Relaxed point defects in YAl (Cmcm)

Each is one defect in a periodic cell, named by the atoms that it adds and removes. Nearby atoms may have rearranged, and its site needn't be the most stable one. Unless it was free, the lattice is the bulk crystal's, which may come from another functional.

One Al vacancy (Al23Y24, net moment 10.6 μB), relaxed in r2SCAN+rVV10:
47
Lattice="0 11.5791 0 -5.8241 -5.7895 -8.7479 -23.2964 0 -17.4957" pbc="T T T"
Al -25.326 0.801 -22.971
Y -25.235 4.031 -23
Y -25.245 7.592 -20.856
Al -25.322 -0.776 -20.814
Y -23.296 1.749 -20.815
Al -23.296 5.008 -20.804
Al -23.296 6.64 -18.711
Y -23.296 9.815 -18.672
Al -19.502 -4.988 -18.581
Y -19.411 -1.759 -18.553
Al -21.377 0.764 -18.598
Y -21.467 4.085 -18.49
Y -17.472 -4.084 -16.402
Al -17.472 -0.764 -16.402
Y -19.463 1.766 -16.402
Al -19.463 5.03 -16.402
Y -21.477 7.467 -16.402
Al -21.4 10.746 -16.402
Y -15.534 -1.759 -14.252
Y -13.478 4.085 -14.315
Al -17.472 0.787 -14.249
Al -13.568 0.764 -14.206
Y -17.472 4.097 -14.249
Al -15.443 6.591 -14.223
Y -15.524 1.802 -12.109
Al -15.447 5.014 -12.066
Al -13.674 -0.776 -11.99
Y -11.648 1.749 -11.989
Al -11.648 5.008 -12
Y -13.597 7.592 -11.948
Al -7.744 -5.025 -9.85
Al -9.619 0.801 -9.833
Y -9.709 4.031 -9.805
Al -11.648 6.576 -9.808
Y -11.648 9.887 -9.807
Y -7.654 -1.704 -9.742
Y -5.824 -4.143 -7.654
Y -7.644 1.678 -7.654
Al -7.72 4.957 -7.654
Y -9.657 7.556 -7.654
Al -9.657 10.82 -7.654
Y -3.995 -1.704 -5.567
Al -3.905 6.554 -5.458
Y -5.824 4.026 -5.384
Al -5.824 0.851 -5.346
Y -3.876 1.802 -3.2
Al -3.798 5.014 -3.243
